Cubic MgY4P4O from first principles

The formula and the starting structure were drawn at random, so another structure may well be more stable.

Method
We optimised the atoms and lattice with plane-wave PBEsol in VASP, keeping the symmetry. We then ran the hybrid HSE03 (VASP) on the result. For comparison we relaxed it with the machine-learned potential MACE-MPA-0 and r2SCAN+rVV10 (VASP).

Computing times, on virtual CPUs of a shared server
Method | k-points | One run
PBEsol (VASP) | 6×6×6 | 3.1 min on 1 CPU
r2SCAN+rVV10 (VASP) | 6×6×6 | 3.2 min on 12 CPUs
HSE03 (VASP) | 3×3×3 | 8.9 min on 2 CPUs
MACE-MPA-0 | n/a | under 1 s on 1 CPU
One run is the wall time to compute the 10-atom cell from scratch, at fixed geometry with those k-points, plus any analysis of its bands, orbitals and charges, which differs between methods.

The formation energy's elemental references include orthorhombic P.

Structure
The crystal is cubic, P-43m (No. 215), with a = 5.939 Å. Its sites are O 1a (0, 0, 0); Mg 1b (1/2, 1/2, 1/2); P 4e (0.267, 0.267, 0.267); Y 4e (0.213, 0.213, 0.787).

Properties
Property | Method and value
Band gap (eV) | PBEsol gives 0.00, HSE03 gives 0.47, r2SCAN+rVV10 gives 0.38
Formation energy (eV/atom) | PBEsol gives −1.475, MACE-MPA-0 gives −1.431
Volume per atom (Å³) | PBEsol gives 20.95, MACE-MPA-0 gives 21.67, r2SCAN+rVV10 gives 21.41
Bulk modulus (GPa) | MACE-MPA-0 gives 73

It has no band gap in PBEsol.

Stability
At 0 K, MACE-MPA-0 finds no imaginary vibration in a supercell of 80 atoms.